Relaxed surfaces of Zn2AgInS4 (I-4)

Miller indices refer to the conventional cell with roughly a = 5.6 Å, c = 11.0 Å. A slab's termination, or an adsorbate's site, needn't be the most stable one. Unless it was free, the lattice is the bulk crystal's, which may come from another functional.

A (102) slab (6 Ag, 6 In, 24 S and 12 Zn atoms), relaxed in r2SCAN+rVV10 with the first 16 atoms held:
48
Lattice="5.5839 0 0 0 15.7266 0 0 0 24.4325" pbc="T T F"
S 1.372 0.095 11.132
Zn 2.792 1.949 11.225
S 1.541 3.923 11.199
Zn 2.792 5.881 11.225
In 2.792 9.812 11.225
S 1.251 11.753 11.233
Ag 2.792 13.744 11.225
S 1.42 7.752 11.335
S 4.164 5.975 13.097
S 4.043 1.907 13.198
Ag 0 3.898 13.19
Zn 0 7.83 13.19
S 4.333 9.804 13.165
Zn 0 11.761 13.19
In 0 15.693 13.19
S 4.212 13.633 13.301
S 1.608 7.902 6.848
S 1.245 4.195 7.108
S 1.248 15.659 7.215
S 1.328 11.661 7.346
Ag 2.349 2.098 7.692
Zn 2.429 6.021 7.741
Zn 2.473 9.712 7.73
In 2.433 13.734 7.964
Ag 0.313 7.828 8.975
Zn 0.06 0.11 9.183
In 0.015 3.96 9.199
S 4.207 9.828 9.204
Zn 5.558 11.7 9.25
S 4.208 1.899 9.349
S 4.11 5.968 9.311
S 4.449 13.761 9.296
S 1.446 11.786 15.032
In 2.763 5.84 15.145
S 1.342 7.882 15.111
S 1.463 3.768 15.225
Zn 2.799 13.763 15.221
S 1.518 15.686 15.152
Zn 2.897 1.86 15.282
Ag 3.059 9.799 15.414
Zn 5.228 3.832 16.574
Zn 5.28 7.792 16.65
In 5.179 11.673 16.632
Ag 5.123 15.658 16.703
S 4.238 5.85 17.133
S 4.062 2.073 17.212
S 3.892 13.586 17.246
S 4.362 9.608 17.578

A (110) slab (6 Ag, 6 In, 24 S and 12 Zn atoms), relaxed in r2SCAN+rVV10:
48
Lattice="7.8968 0 0 0 11.0729 0 0 0 26.2451" pbc="T T F"
S 4.067 4.571 6.798
S 0.231 9.951 6.901
Zn 0.107 8.121 8.024
Zn 3.95 6.241 8.265
In 3.904 2.957 8.495
Zn 0.049 0.009 8.773
S 5.93 7.244 8.905
S 5.956 1.413 9.118
S 1.891 1.55 9.143
S 1.832 6.826 9.051
Ag 3.824 0.066 9.601
Ag 7.358 5.449 9.658
S 3.93 3.954 10.923
S 7.843 9.765 10.918
Zn 6.024 8.271 10.973
In 1.888 8.214 11.089
Zn 2.044 2.549 11.221
In 5.932 2.51 11.333
S 0.108 3.871 11.332
S 4.029 9.453 11.31
S 6.082 6.769 12.819
S 2.102 1.239 13.125
Zn 0.015 5.358 13.101
Ag 3.968 5.405 13.082
S 1.846 6.775 13.121
Zn 3.933 10.895 13.144
Ag 7.877 10.941 13.163
S 5.763 1.233 13.426
S 7.816 3.916 14.935
In 5.913 8.047 14.912
S 3.841 9.408 14.913
Zn 1.904 8.086 15.024
In 2.06 2.678 15.156
Zn 5.821 2.735 15.272
S 4.002 4.228 15.327
S 0.019 9.491 15.323
Ag 0.124 5.602 16.644
Ag 4.487 10.986 16.587
S 5.889 6.95 17.128
S 2.058 7.086 17.102
S 2.117 1.289 17.195
S 5.915 1.707 17.34
Zn 3.9 5.546 17.472
In 0.044 8.493 17.75
Zn 7.896 0.705 17.98
Zn 3.842 2.585 18.221
S 3.717 4.414 19.344
S 7.778 10.107 19.447

A (102) slab (9 Ag, 9 In, 36 S and 18 Zn atoms), relaxed in r2SCAN+rVV10 with the first 24 atoms held:
72
Lattice="5.5839 0 0 0 15.7266 0 0 0 30.3297" pbc="T T F"
S 4.164 5.975 13.097
S 4.043 1.907 13.198
Ag 0 3.898 13.19
Zn 0 7.83 13.19
S 4.333 9.804 13.165
Zn 0 11.761 13.19
In 0 15.693 13.19
S 4.212 13.633 13.301
S 1.372 11.856 15.063
S 1.541 15.685 15.131
Zn 2.792 1.916 15.156
In 2.792 5.847 15.156
S 1.251 7.787 15.164
Ag 2.792 9.779 15.156
Zn 2.792 13.71 15.156
S 1.42 3.787 15.267
S 4.164 2.01 17.029
Zn 0 3.865 17.122
S 4.333 5.839 17.096
Zn 0 7.796 17.122
In 0 11.728 17.122
S 4.043 13.668 17.13
Ag 0 15.66 17.122
S 4.212 9.668 17.232
S 1.61 7.906 6.814
S 1.234 4.184 7.092
S 1.251 15.653 7.221
S 1.305 11.654 7.354
Ag 2.349 2.099 7.701
Zn 2.406 6.022 7.717
Zn 2.457 9.708 7.736
In 2.419 13.718 7.98
Ag 0.262 7.835 8.9
Zn 0.049 0.102 9.176
In 0.002 3.967 9.181
S 4.174 9.821 9.224
S 4.087 5.965 9.292
Zn 5.542 11.677 9.267
S 4.446 13.752 9.3
S 4.205 1.901 9.353
S 1.368 0.112 11.126
Zn 2.793 1.984 11.223
S 1.526 3.942 11.184
Zn 2.798 5.889 11.225
S 1.265 11.727 11.229
Ag 2.774 13.754 11.21
S 1.353 7.733 11.278
In 2.77 9.747 11.271
Ag 2.721 5.764 19.039
S 1.374 7.909 18.998
Zn 2.778 9.777 19.05
In 2.791 1.892 19.095
S 1.193 3.783 19.126
S 1.5 11.734 19.108
Zn 2.804 13.677 19.067
S 1.417 15.537 19.221
S 4.223 13.701 20.937
In 5.523 7.76 21.032
S 4.106 9.799 20.995
S 4.285 1.87 21.074
S 4.216 5.688 21.083
Zn 5.58 15.675 21.125
Zn 0.057 3.78 21.221
Ag 0.226 11.712 21.362
Zn 2.413 5.754 22.46
Zn 2.461 9.715 22.537
In 2.37 13.598 22.53
Ag 2.299 1.849 22.61
S 1.417 7.77 23.014
S 1.252 4.001 23.125
S 1.075 15.5 23.16
S 1.57 11.529 23.492
